Relaxed structures from a DFT study of the I2 stacking fault on (0001) in a random hcp Ti0.5Zr0.5 alloy

They can include metastable forms and reference structures, such as a clean host or a free molecule. Learned potentials proposed many of the starting structures, and made any amorphous part.

The alloy (36 Ti and 36 Zr atoms), relaxed in r2SCAN:
72
Lattice="9.3192 -5.3804 0 0 10.7609 0 -1.5532 -0.8967 14.6396" pbc="T T T"
Zr 7.561 -2.712 0.997
Ti 3.188 5.249 1.038
Ti 6.037 5.374 0.98
Zr 1.367 2.473 1.08
Ti 6.292 0.097 1.223
Ti 7.859 2.738 1.207
Zr 3.236 -0.175 1.271
Ti 1.673 7.852 1.383
Ti 4.629 -2.707 1.473
Zr 4.738 2.706 1.468
Zr 0.004 5.449 1.459
Zr 0.041 -0.191 1.563
Zr 4.499 5.975 3.535
Zr 7.39 -4.385 3.618
Zr 2.715 3.7 3.633
Ti 2.876 -1.793 3.718
Ti 6.234 -1.655 3.679
Ti 4.703 0.583 3.705
Ti 7.542 0.881 3.664
Zr -0.193 3.294 3.658
Ti 0.061 8.559 3.663
Zr 6.476 3.602 3.775
Zr 1.798 0.911 3.946
Ti 1.663 6.452 3.974
Zr 4.51 -2.827 5.939
Zr -0.192 -0.117 5.936
Zr 4.478 2.531 5.942
Ti -0.081 5.233 5.865
Ti 3.359 -0.165 6.137
Ti 3.208 5.261 6.13
Ti 7.838 -2.799 6.181
Zr 8.036 2.474 6.155
Ti 1.545 2.965 6.248
Zr 6.311 -0.029 6.335
Ti 1.608 8.353 6.266
Zr 6.175 5.461 6.444
Zr 1.527 0.834 8.29
Zr 1.51 6.163 8.325
Ti 6.154 -2.133 8.462
Ti 6.235 3.339 8.508
Zr -0.271 3.712 8.486
Ti 4.412 6.451 8.547
Ti 4.535 1.058 8.555
Ti -0.237 9.196 8.576
Ti 7.875 -4.341 8.684
Zr 3.311 -1.632 8.725
Zr 3.369 3.727 8.724
Zr 7.933 1.104 8.828
Zr 6.015 5.303 10.738
Zr 6.078 -0.155 10.834
Zr 1.432 2.797 10.88
Zr 1.377 8.039 10.885
Ti 4.923 -2.811 11.017
Ti 7.748 -2.447 11.021
Zr 0.118 0.086 11.047
Ti 0.196 5.396 11.02
Ti 3.106 5.673 10.993
Zr 3.199 0.338 11.059
Ti 5.013 2.624 11.07
Ti 7.764 3.008 11.087
Ti 7.5 -4.396 13.164
Ti 3.292 3.608 13.158
Zr 3.322 -1.853 13.338
Zr 7.749 0.982 13.3
Ti 4.637 6.137 13.312
Ti 6.244 -1.687 13.445
Zr -0.087 3.546 13.465
Ti 6.195 3.743 13.478
Zr 1.771 0.981 13.557
Ti 4.787 1.115 13.588
Zr 1.682 6.251 13.554
Zr -0.022 9.039 13.6

The alloy (36 Ti and 36 Zr atoms), relaxed in r2SCAN:
72
Lattice="9.3192 -5.3804 0 0 10.7609 0 0 -1.7935 14.708" pbc="T T T"
Zr 6.361 3.592 0.969
Ti 7.727 -4.487 1.108
Ti 7.669 0.702 1.14
Zr 1.486 0.913 1.112
Zr 9.171 -1.785 1.224
Ti 0.049 9.079 1.222
Ti 6.144 -1.957 1.257
Ti 3.145 -1.842 1.283
Zr 4.797 0.887 1.28
Zr 3.227 3.78 1.252
Zr 1.462 6.382 1.309
Ti 4.616 6.423 1.273
Zr 7.837 2.528 3.484
Zr 6.113 5.433 3.537
Ti 7.674 -2.7 3.563
Ti 6.379 -0.218 3.576
Ti 1.656 8.104 3.636
Zr 9.248 -5.364 3.701
Ti 4.619 -2.642 3.704
Zr 3.204 0.006 3.664
Zr 1.525 2.775 3.721
Ti 3.045 5.59 3.741
Ti 0.042 5.35 3.78
Zr 4.607 2.79 3.907
Zr 6.292 -3.665 6.077
Zr 7.763 -1.08 6.141
Zr 1.623 -0.906 6.136
Ti 4.696 -0.778 6.06
Zr 6.34 1.592 6.087
Ti 1.71 4.449 6.072
Ti 4.573 4.69 6.121
Zr 0.126 7.22 6.077
Ti 3.061 7.208 6.088
Ti 2.992 1.82 6.2
Ti 0.021 1.858 6.156
Zr 7.569 4.366 6.224
Ti 9.254 -5.35 8.512
Zr 4.76 -2.628 8.466
Zr 4.841 2.766 8.495
Ti 7.727 -2.912 8.627
Zr 3.131 -0.001 8.561
Ti 6.236 0.051 8.601
Ti 7.816 2.601 8.647
Zr 1.367 2.671 8.635
Zr 3.12 5.315 8.579
Zr 0.06 5.45 8.55
Ti 6.152 5.428 8.646
Ti 1.428 8.155 8.635
Zr 7.786 -1.024 10.935
Zr 3.09 7.172 10.911
Ti 9.145 -3.665 11.015
Zr 4.735 -0.89 11.007
Zr 1.438 -0.771 11.043
Ti 6.319 1.769 11.048
Ti 9.255 1.763 10.988
Zr 3.24 1.973 11.017
Ti 4.763 4.469 11.044
Zr 7.71 4.458 10.953
Ti 6.196 -3.705 11.063
Ti 1.486 4.558 11.055
Ti 9.126 -5.315 13.445
Ti 6.254 -0.053 13.406
Zr 1.386 2.627 13.375
Ti 4.821 2.794 13.42
Ti 7.877 2.799 13.437
Zr 4.705 -2.757 13.516
Ti 7.649 -2.785 13.453
Zr 9.163 0.039 13.489
Zr 3.223 0.109 13.483
Zr 3.211 5.254 13.456
Ti 6.251 5.302 13.515
Zr 1.523 7.968 13.459

The alloy (36 Ti and 36 Zr atoms, net moment 0.2 μB), relaxed in r2SCAN:
72
Lattice="9.3192 -5.3804 0 0 10.7609 0 1.5532 -0.8967 14.6953" pbc="T T T"
Zr 6.293 3.601 1.122
Ti 7.777 6.255 1.123
Ti 6.218 -1.798 1.201
Zr 9.159 -1.814 1.239
Zr 4.732 0.772 1.238
Zr 1.474 0.929 1.166
Ti 7.762 0.856 1.206
Ti 9.227 3.528 1.202
Zr 3.188 3.73 1.155
Ti 4.744 6.292 1.167
Ti 3.315 -1.881 1.264
Zr 1.551 6.471 1.268
Ti 1.631 9.639 3.399
Zr 6.2 -3.507 3.602
Ti 7.62 -0.707 3.634
Ti 6.222 1.704 3.589
Ti 9.156 1.765 3.576
Ti 4.629 -1.02 3.696
Zr 3.163 1.776 3.708
Zr 4.707 4.461 3.695
Zr 7.89 4.468 3.671
Zr 1.448 4.599 3.743
Ti 3.207 7.22 3.657
Zr 9.407 -3.652 3.771
Ti 6.082 0.001 5.937
Zr 3.026 -0.025 6.009
Zr 7.623 2.579 6.035
Ti 3.194 5.391 6.019
Zr 1.542 7.995 5.95
Zr 7.689 -2.651 6.076
Ti 1.683 2.749 6.147
Ti 6.174 5.399 6.09
Ti 4.649 2.851 6.235
Ti 4.598 8.088 6.222
Zr 9.313 -0.142 6.388
Zr 9.249 5.363 6.422
Ti 2.883 -1.646 8.543
Zr 4.633 0.844 8.464
Zr 4.678 6.117 8.531
Ti 7.578 -4.366 8.616
Ti 9.291 -2.165 8.622
Zr 6.388 -1.664 8.596
Ti 1.623 0.963 8.613
Ti 7.664 1.014 8.574
Ti 9.365 3.36 8.591
Zr 2.864 3.633 8.581
Zr 6.469 3.695 8.645
Zr 1.714 6.435 8.645
Zr 9.258 -0.157 10.856
Zr 9.21 5.337 10.86
Zr 4.531 8.049 10.878
Zr 6.29 0.147 11.041
Zr 4.673 2.838 10.962
Ti 1.513 8.176 11.041
Ti 7.836 -2.827 11.088
Zr 3.054 0.053 11.092
Ti 7.98 2.628 11.11
Ti 1.438 2.683 11.083
Ti 3.118 5.39 11.075
Ti 6.288 5.488 11.079
Ti 6.416 3.648 13.34
Ti 10.693 -4.446 13.415
Zr 6.285 -1.869 13.402
Ti 9.232 -1.81 13.448
Zr 2.993 3.548 13.446
Ti 9.402 3.711 13.435
Zr 1.426 6.303 13.383
Ti 7.872 -4.533 13.499
Ti 7.86 0.917 13.468
Zr 4.757 1.004 13.474
Zr 4.801 6.158 13.45
Zr 3.11 8.855 13.556

The alloy (36 Ti and 36 Zr atoms), relaxed in r2SCAN:
72
Lattice="9.3192 -5.3804 0 0 10.7609 0 -1.5532 0.8967 14.7027" pbc="T T T"
Zr 3.158 3.738 1.045
Ti 7.738 6.242 1.03
Zr 9.163 -1.8 1.126
Ti 7.763 0.878 1.138
Ti 4.753 6.327 1.104
Zr 4.796 0.772 1.197
Ti -0.025 8.938 1.223
Ti 3.221 -1.832 1.251
Ti 6.183 -1.842 1.288
Zr 6.259 3.565 1.252
Zr 1.467 0.845 1.358
Zr 1.558 6.405 1.378
Ti 7.757 -0.74 3.565
Ti 6.282 1.598 3.644
Zr 7.977 4.517 3.615
Zr 6.146 7.076 3.596
Ti -0.139 7.206 3.614
Ti 1.651 9.567 3.592
Ti 4.543 -0.849 3.671
Zr -0.221 1.911 3.67
Zr 3.334 1.869 3.663
Zr 1.447 4.374 3.721
Zr 4.456 4.656 3.663
Ti 3.239 7.34 3.693
Zr 1.626 0.834 5.92
Ti 1.671 6.292 5.928
Zr 6.185 -1.744 6.029
Zr 6.111 3.58 5.993
Ti 3.213 -1.852 6.076
Zr 7.822 0.882 6.09
Zr 0.132 8.929 6.142
Ti 4.676 0.94 6.152
Ti 0.012 3.62 6.159
Ti 3.077 3.601 6.186
Ti 4.538 6.314 6.174
Zr 7.75 -4.447 6.276
Ti 4.761 -2.689 8.519
Zr 1.473 2.637 8.486
Ti 4.721 2.696 8.51
Zr 1.658 7.986 8.533
Ti 7.643 -2.605 8.577
Ti 6.144 -0.056 8.581
Zr 3.169 -0.038 8.55
Zr -0.075 5.352 8.576
Zr 3.23 5.359 8.614
Ti 6.202 5.407 8.573
Ti -0.132 10.824 8.644
Zr 7.71 2.792 8.663
Ti 4.727 -1.045 10.982
Ti 7.625 -0.901 10.968
Zr -0.079 1.872 11.004
Zr 3.171 1.895 11.005
Ti 4.83 4.416 11.026
Ti 7.692 4.575 11.014
Zr 6.125 7.107 11.013
Ti 0.007 7.187 11.007
Ti 3.199 7.252 11.032
Zr 1.429 9.831 11.02
Zr 6.138 1.628 11.062
Zr 1.616 4.618 11.13
Ti 7.699 -2.687 13.445
Zr 3.236 -0.091 13.429
Zr 7.736 2.749 13.443
Zr -0.208 5.42 13.394
Ti 3.396 5.462 13.399
Ti 4.719 -2.679 13.507
Ti 6.077 -0.124 13.471
Zr 1.533 2.654 13.524
Ti 4.65 2.838 13.46
Ti 6.212 5.351 13.478
Zr 1.635 7.894 13.472
Zr -0.092 10.763 13.555

The alloy (36 Ti and 36 Zr atoms), relaxed in r2SCAN:
72
Lattice="9.3192 -5.3804 0 0 10.7609 0 0 1.7935 14.7129" pbc="T T T"
Ti 7.747 6.222 1.007
Ti 7.731 0.853 1.131
Zr 3.143 3.688 1.052
Zr 9.149 -1.796 1.184
Zr 4.744 0.807 1.24
Ti 9.313 3.594 1.25
Ti 4.697 6.335 1.161
Ti 6.19 -1.811 1.265
Zr 1.499 0.858 1.346
Zr 6.273 3.572 1.251
Ti 3.198 8.917 1.255
Zr 1.572 6.399 1.359
Zr 6.155 7.161 3.542
Ti 7.706 -0.763 3.562
Ti 6.294 1.634 3.627
Ti 9.197 1.801 3.572
Zr 7.929 4.492 3.623
Ti 1.66 9.637 3.586
Zr 9.139 -3.51 3.672
Ti 4.579 -0.897 3.66
Zr 3.276 1.855 3.724
Zr 1.446 4.45 3.72
Zr 4.543 4.641 3.7
Ti 3.174 7.338 3.693
Zr 1.499 0.831 6.01
Ti 1.657 6.346 5.954
Zr 6.234 -1.837 6.072
Ti 4.805 0.847 6.056
Zr 7.875 0.756 6.092
Zr 6.215 3.401 6.057
Ti 3.05 3.708 6.095
Ti 4.567 6.429 6.111
Zr 0.146 8.913 6.108
Ti 3.124 9.075 6.051
Ti 9.297 -1.849 6.203
Zr 7.607 6.207 6.222
Zr 3.13 1.792 8.36
Zr 1.49 4.503 8.49
Zr 4.745 4.568 8.491
Zr 3.086 7.324 8.481
Ti 9.207 -3.67 8.561
Ti 7.79 -1.037 8.613
Zr 4.728 -0.873 8.574
Ti 6.307 1.699 8.554
Zr 9.283 1.806 8.611
Ti 1.418 9.971 8.597
Ti 7.735 4.505 8.675
Ti 6.265 7.15 8.669
Zr 1.482 2.708 10.935
Zr 4.726 2.662 10.911
Ti 9.254 5.356 10.922
Ti 1.561 8.144 10.941
Zr 3.05 -0.062 11.042
Ti 6.309 -0.052 10.974
Ti 9.225 -0.006 11.02
Ti 4.743 8.068 11.024
Zr 7.727 -2.71 11.12
Zr 7.756 2.662 11.145
Ti 6.264 5.411 11.052
Zr 3.179 5.549 11.106
Ti 7.666 0.71 13.449
Zr 3.104 3.518 13.449
Zr 1.312 6.333 13.4
Ti 4.952 6.39 13.443
Ti 6.194 -1.758 13.511
Zr 1.41 0.935 13.513
Zr 4.809 0.864 13.461
Ti 0.012 3.635 13.472
Ti 6.127 3.741 13.462
Ti 7.757 6.162 13.463
Zr 3.192 8.761 13.465
Zr 0.023 9.059 13.479

The alloy (36 Ti and 36 Zr atoms), relaxed in r2SCAN:
72
Lattice="9.3192 -5.3804 0 0 10.7609 0 1.5532 0.8967 14.7079" pbc="T T T"
Zr 3.152 3.695 1.146
Ti 7.741 6.228 1.081
Ti 4.721 6.331 1.083
Ti 6.232 -1.855 1.221
Zr 9.171 -1.777 1.162
Zr 4.777 0.794 1.211
Ti 7.74 0.86 1.202
Zr 6.255 3.547 1.199
Ti 9.266 3.578 1.222
Zr 1.493 0.877 1.31
Ti 3.244 8.916 1.298
Zr 1.591 6.437 1.358
Ti 7.73 -0.767 3.61
Ti 9.185 1.785 3.624
Zr 7.918 4.509 3.624
Zr 6.159 7.123 3.576
Ti 1.677 9.638 3.594
Zr 9.136 -3.522 3.696
Ti 4.569 -0.893 3.68
Ti 6.304 1.616 3.663
Zr 3.281 1.848 3.709
Zr 4.518 4.62 3.693
Ti 3.186 7.345 3.722
Zr 1.454 4.423 3.753
Ti 1.632 6.319 5.909
Zr 6.196 -1.816 5.984
Zr 1.559 0.86 5.983
Ti 4.748 0.882 6.028
Zr 6.195 3.459 6
Zr 9.466 3.553 6.041
Ti 9.264 -1.841 6.149
Ti 4.553 6.357 6.064
Ti 3.109 9.036 6.119
Zr 7.847 0.776 6.221
Ti 3.064 3.67 6.185
Zr 7.652 6.235 6.38
Zr 4.829 -0.796 8.523
Zr 3.136 1.713 8.457
Ti 6.147 1.884 8.55
Zr 1.309 4.541 8.518
Zr 4.903 4.591 8.534
Zr 3.104 7.032 8.495
Ti 9.427 -3.501 8.558
Ti 7.748 -1.228 8.59
Zr 9.498 1.948 8.581
Ti 7.806 4.251 8.603
Ti 6.011 7.296 8.579
Ti 1.364 10.027 8.563
Zr 7.805 0.879 10.841
Zr 7.698 6.284 10.803
Zr 3.08 3.662 10.902
Zr 3.047 8.905 10.869
Ti 6.302 -1.866 11.011
Ti 6.28 3.609 11.034
Ti 4.695 6.241 11.048
Ti 9.282 -1.733 11.116
Zr 1.487 0.919 11.066
Zr 4.71 0.875 11.054
Ti 9.25 3.632 11.068
Ti 1.503 6.275 11.071
Zr 4.674 2.759 13.443
Ti 7.762 2.762 13.388
Zr 3.039 5.413 13.431
Ti 6.37 5.415 13.389
Zr 4.753 8.026 13.442
Ti 7.897 -2.738 13.459
Zr 6.335 -0.098 13.478
Ti 9.239 -0.037 13.454
Ti 1.449 2.702 13.468
Zr 10.718 2.712 13.476
Ti 9.236 5.428 13.455
Zr 3.045 -0.027 13.592

The alloy (36 Ti and 36 Zr atoms), relaxed in r2SCAN:
72
Lattice="9.3192 -5.3804 0 0 10.7609 0 -1.5532 -0.8967 14.6762" pbc="T T T"
Ti 0.085 -0.017 1.102
Zr 1.559 2.609 1.088
Zr -0.037 5.544 1.147
Ti 1.692 8.253 1.149
Ti 4.633 -2.719 1.232
Zr 6.155 -0.048 1.24
Ti 4.62 2.572 1.222
Ti 6.181 5.378 1.245
Zr 7.711 -2.776 1.251
Ti 3.166 -0.05 1.362
Zr 7.65 2.748 1.45
Zr 3.185 5.439 1.393
Ti 3.252 -1.901 3.612
Zr 0.157 9.054 3.612
Zr 7.674 -4.666 3.714
Ti 6.086 -1.756 3.7
Zr 1.491 0.887 3.669
Ti 4.836 0.921 3.708
Zr 3.137 3.372 3.708
Ti 5.913 3.685 3.677
Zr 1.372 6.397 3.657
Ti 4.797 6.433 3.667
Ti 7.668 0.687 3.759
Zr 0.026 3.655 3.752
Zr 7.595 2.689 5.942
Ti 7.678 -2.621 6.041
Ti 3.104 0.027 6.003
Zr 3.113 5.378 5.979
Ti 6.219 -0.083 6.056
Ti 4.655 2.616 6.126
Ti 6.045 5.263 6.086
Zr 1.603 8.077 6.129
Ti 1.525 2.538 6.205
Zr 4.771 -2.67 6.274
Zr 0.049 0.062 6.305
Zr 0.006 5.335 6.456
Zr 4.593 0.744 8.403
Zr 7.507 -4.422 8.478
Ti 2.972 -1.694 8.472
Ti 7.557 1.032 8.514
Ti 0.01 3.19 8.511
Zr 2.884 3.619 8.482
Ti 4.57 6.082 8.536
Zr -0.044 8.756 8.557
Zr 6.471 -1.644 8.698
Zr 6.222 3.621 8.693
Ti 1.829 6.39 8.679
Ti 1.621 0.869 8.752
Zr -0.058 5.284 10.672
Zr 4.518 -2.866 10.852
Ti -0.241 -0.029 10.921
Ti 8.018 -2.837 11.009
Zr 4.485 2.663 10.965
Ti 1.539 2.84 10.998
Ti 3.276 5.286 11.006
Zr 3.352 -0.089 11.079
Zr 6.371 0.321 11.133
Ti 7.998 2.724 11.118
Ti 6.211 5.596 11.073
Zr 1.55 8.335 11.08
Zr 6.201 -1.89 13.243
Zr 1.535 0.851 13.277
Zr 6.287 3.648 13.346
Ti 7.75 -4.517 13.364
Zr -0.052 3.7 13.395
Zr 1.579 6.325 13.357
Ti 4.619 6.304 13.483
Ti 3.131 -1.84 13.598
Ti 0.083 -1.665 13.57
Ti 4.835 0.914 13.608
Ti 7.877 1.2 13.557
Zr 3.146 3.538 13.555

The alloy (36 Ti and 36 Zr atoms, net moment 1.1 μB), relaxed in r2SCAN:
72
Lattice="9.3192 -5.3804 0 0 10.7609 0 0 -1.7935 14.7173" pbc="T T T"
Ti 7.712 -4.398 1.14
Ti 3.163 -1.666 1.062
Ti 4.691 0.817 1.138
Ti 1.586 0.868 1.15
Zr 7.687 0.928 1.192
Zr 3.159 3.444 1.191
Zr 1.534 6.291 1.197
Zr 0.041 9.06 1.185
Zr 9.281 -1.903 1.31
Ti 6.108 -1.72 1.282
Ti 6.309 3.69 1.291
Zr 4.734 6.38 1.271
Zr 9.188 -5.313 3.63
Ti 7.598 -2.691 3.602
Ti 4.764 -2.614 3.633
Zr 3.217 -0.043 3.559
Zr 4.831 2.604 3.601
Ti 9.203 -0.073 3.701
Ti 7.734 2.658 3.675
Zr 3.059 5.333 3.668
Ti 6.245 5.427 3.687
Zr 1.585 8.083 3.653
Ti 6.33 -0.084 3.783
Zr 1.502 2.7 3.918
Ti 7.878 -1.026 6.031
Ti 7.688 4.401 6.038
Ti 9.18 -3.615 6.102
Ti 4.612 -0.92 6.059
Ti 3.244 1.62 6.143
Zr 9.153 1.736 6.066
Ti 6.216 1.777 6.082
Zr 4.639 4.359 6.097
Zr 3.228 7.176 6.114
Zr 6.287 -3.53 6.178
Zr 1.555 -0.763 6.182
Zr 1.532 4.556 6.442
Zr 6.184 -0.099 8.39
Ti 1.578 2.372 8.468
Zr 9.139 -5.328 8.573
Ti 4.592 -2.636 8.554
Zr 7.994 -2.535 8.644
Ti 3.122 -0.036 8.628
Ti 9.141 0.163 8.609
Zr 4.454 2.699 8.577
Ti 6.158 5.269 8.562
Zr 1.566 7.951 8.57
Zr 7.738 2.783 8.657
Ti 3.35 5.52 8.683
Zr 1.55 4.391 10.713
Zr 6.167 -3.707 10.899
Ti 1.381 -0.909 10.98
Zr 4.734 -0.927 11.022
Ti 0.126 1.673 11.036
Ti 2.998 1.797 10.972
Zr 6.117 1.775 10.965
Ti 4.773 4.458 10.991
Ti 7.752 4.607 11.132
Ti 0.127 7.224 11.079
Zr 3.101 7.313 11.108
Zr 7.841 -0.709 11.158
Zr 7.732 -2.834 13.427
Zr 3.045 -0.117 13.376
Zr 1.457 2.738 13.405
Zr 7.779 2.654 13.412
Zr 3.116 5.407 13.406
Ti 0.128 5.524 13.427
Ti 0.034 -0.055 13.458
Zr 4.7 2.712 13.486
Ti 6.18 5.462 13.473
Ti 1.52 8.163 13.484
Ti 4.809 -2.653 13.566
Ti 6.155 0.087 13.571

The alloy (36 Ti and 36 Zr atoms, net moment 0.5 μB), relaxed in r2SCAN:
72
Lattice="9.3192 -5.3804 0 0 10.7609 0 1.5532 -0.8967 14.6998" pbc="T T T"
Ti 3.172 -1.42 1.142
Zr 4.944 6.235 1.137
Ti 7.788 -4.356 1.196
Ti 6.06 -1.84 1.234
Ti 1.373 0.816 1.151
Ti 4.823 0.803 1.161
Zr 7.701 1.03 1.206
Zr 3.123 3.727 1.239
Zr 0.182 8.934 1.153
Zr 9.356 -1.936 1.259
Ti 6.065 3.447 1.269
Zr 1.405 6.246 1.253
Zr 3.282 7.307 3.385
Zr 3.145 1.717 3.494
Ti 7.719 4.413 3.476
Ti 6.363 -3.483 3.61
Ti 7.614 -0.854 3.61
Ti 4.773 -0.846 3.575
Ti 6.186 1.813 3.736
Ti 9.023 1.755 3.742
Zr 1.558 9.777 3.661
Zr 9.287 -3.608 3.783
Zr 4.677 4.534 3.8
Zr 1.443 4.602 3.91
Zr 4.705 -2.709 5.993
Ti 6.183 0.072 5.986
Ti 9.056 0.1 6.013
Ti 7.634 2.719 6.033
Ti 9.305 5.236 6.033
Zr 6.397 5.414 6.037
Zr 1.447 7.847 6.013
Ti 1.706 2.641 6.117
Ti 4.659 2.603 6.135
Zr 3.122 0.021 6.174
Zr 7.867 -2.589 6.303
Zr 3.133 5.261 6.578
Ti 6.095 -1.701 8.51
Zr 7.699 0.779 8.462
Zr 9.348 3.628 8.538
Zr 9.644 -1.616 8.599
Zr 1.37 0.941 8.615
Ti 4.714 0.854 8.556
Ti 3.145 3.207 8.611
Zr 5.989 3.638 8.603
Ti 7.756 6.103 8.606
Ti 4.98 6.422 8.602
Zr 3.125 8.799 8.577
Ti 1.414 6.444 8.665
Zr 3.231 5.332 10.735
Zr 7.793 -2.74 10.85
Ti 3.035 0.042 10.996
Ti 4.55 2.538 11.004
Zr 7.83 2.705 10.958
Ti 6.267 5.452 11.022
Zr 4.651 -2.648 11.085
Zr 6.171 0.007 11.076
Zr 9.426 0.048 11.14
Ti 1.555 2.572 11.098
Ti 9.303 5.37 11.126
Ti 1.589 8.204 11.119
Zr 3.021 3.627 13.341
Zr 6.205 3.557 13.335
Ti 7.829 -4.433 13.398
Ti 3.106 -1.685 13.423
Ti 1.546 0.793 13.404
Ti 1.653 6.37 13.359
Zr 9.24 -1.889 13.547
Ti 6.31 -1.823 13.497
Ti 7.741 0.947 13.496
Zr 4.562 0.808 13.554
Zr 9.278 3.572 13.584
Zr 4.638 6.379 13.584

The alloy (36 Ti and 36 Zr atoms), relaxed in r2SCAN:
72
Lattice="9.3192 -5.3804 0 0 10.7609 0 -1.5532 0.8967 14.7159" pbc="T T T"
Ti 3.189 -1.6 1.144
Ti 1.536 0.883 1.112
Zr 3.119 3.514 1.148
Zr 9.175 -1.91 1.249
Ti 6.164 -1.781 1.214
Ti 4.674 0.863 1.19
Zr 7.715 0.854 1.167
Ti 6.229 3.539 1.233
Ti 7.718 6.227 1.158
Zr 1.546 6.392 1.176
Zr 4.756 6.359 1.23
Zr -0.034 9.025 1.277
Ti 6.323 -3.491 3.583
Zr 1.652 -0.861 3.617
Ti 4.789 -0.893 3.578
Zr 3.167 1.744 3.619
Ti 7.576 4.549 3.626
Ti -0.165 7.092 3.643
Zr 3.118 7.312 3.616
Ti 7.713 -0.83 3.704
Zr -0.111 1.691 3.687
Ti 6.311 1.79 3.684
Zr 4.708 4.402 3.683
Zr 1.507 4.469 3.708
Ti 4.776 0.945 5.962
Ti 7.673 6.17 6.027
Zr -0.14 8.967 5.951
Zr 6.259 -1.788 6.073
Ti 7.704 0.881 6.081
Ti 6.25 3.479 6.074
Ti 3.069 3.58 6.133
Zr 4.747 6.211 6.092
Zr 1.439 6.337 6.115
Zr 3.143 -1.691 6.185
Zr 1.605 1.094 6.246
Ti 0.046 3.665 6.206
Zr 4.609 2.634 8.401
Ti 7.877 2.646 8.441
Zr 7.81 -2.722 8.545
Ti 3.222 -0.101 8.507
Zr 0.103 -0.05 8.532
Ti -0.066 5.427 8.497
Zr 2.951 5.399 8.546
Zr 6.266 0.029 8.643
Ti 4.615 7.973 8.601
Zr 6.274 5.332 8.671
Ti 1.69 8.111 8.716
Ti 1.434 2.741 8.784
Zr -0.041 7.111 10.922
Zr 4.552 -1.061 11.003
Ti 7.914 -1.074 11.011
Zr 3.237 1.707 10.997
Zr 4.508 4.443 11.036
Ti 1.456 4.564 10.972
Ti 3.218 7.115 10.987
Ti 6.204 -3.458 11.078
Zr 1.521 -0.699 11.089
Ti -0.243 1.711 11.07
Zr 6.297 2.011 11.065
Ti 7.921 4.476 11.058
Zr 6.19 -0.09 13.366
Zr 1.52 2.559 13.357
Zr 6.247 5.351 13.405
Zr 1.634 8.166 13.419
Ti 7.741 -2.777 13.471
Ti 4.71 -2.676 13.507
Ti 7.807 2.828 13.468
Zr -0.095 5.358 13.459
Zr 3.117 5.402 13.496
Ti -0.045 10.768 13.535
Ti 3.196 0.041 13.596
Ti 4.597 2.694 13.593

The alloy (36 Ti and 36 Zr atoms), relaxed in r2SCAN:
72
Lattice="9.3192 -5.3804 0 0 10.7609 0 0 1.7935 14.7362" pbc="T T T"
Ti 1.459 0.846 1.096
Zr 9.244 -1.941 1.211
Ti 6.115 -1.813 1.244
Ti 3.196 -1.509 1.168
Ti 4.776 0.823 1.236
Zr 7.707 0.935 1.183
Ti 6.152 3.461 1.25
Zr 3.137 3.599 1.189
Zr 1.465 6.304 1.209
Zr 4.849 6.278 1.2
Ti 7.753 6.295 1.194
Zr 0.058 8.967 1.235
Zr 3.154 7.299 3.52
Ti 4.804 -0.865 3.605
Ti 7.733 -0.822 3.614
Zr 3.197 1.718 3.573
Ti 7.621 4.519 3.579
Ti 6.321 7.249 3.596
Zr 1.599 9.864 3.594
Zr 9.21 -3.663 3.69
Ti 9.188 1.745 3.686
Ti 6.296 1.761 3.69
Zr 4.713 4.44 3.698
Zr 1.52 4.47 3.734
Ti 7.804 0.868 6.03
Ti 6.228 3.508 6.006
Zr 9.177 3.577 6.013
Zr 6.338 -1.749 6.07
Ti 9.291 -1.715 6.079
Zr 1.584 0.961 6.118
Ti 4.688 0.95 6.094
Ti 7.633 6.198 6.059
Zr 4.72 6.343 6.088
Zr 3.183 9.006 6.13
Ti 3.073 3.49 6.159
Zr 1.583 6.286 6.179
Ti 3.127 1.775 8.52
Zr 6.206 1.756 8.455
Zr 4.596 4.49 8.464
Zr 7.754 4.497 8.529
Zr 9.283 -3.542 8.563
Ti 4.627 -0.919 8.558
Zr 7.833 -0.873 8.57
Ti 1.611 4.445 8.584
Ti 0.1 7.051 8.593
Ti 6.128 7.322 8.609
Zr 1.547 9.794 8.601
Ti 3.151 7.15 8.662
Ti 3 5.328 10.942
Ti 4.677 8.087 10.93
Zr 3.072 0.081 11.034
Ti 1.461 2.738 10.967
Zr 4.616 2.722 11.043
Zr 7.842 2.693 11.046
Ti 0.067 5.227 10.972
Zr 6.205 5.477 10.984
Ti 7.78 -2.706 11.087
Zr 6.197 -0.107 11.051
Zr 1.575 8.032 11.07
Ti 0 10.894 11.1
Ti 9.291 -1.899 13.388
Ti 1.531 0.915 13.448
Ti 9.314 3.709 13.441
Zr 1.456 6.206 13.44
Zr 4.633 6.295 13.4
Ti 6.271 -1.796 13.468
Zr 7.734 0.818 13.491
Zr 3.061 3.475 13.511
Ti 6.155 3.601 13.527
Ti 4.718 0.942 13.596
Zr 7.752 6.261 13.562
Zr 3.191 9.117 13.568
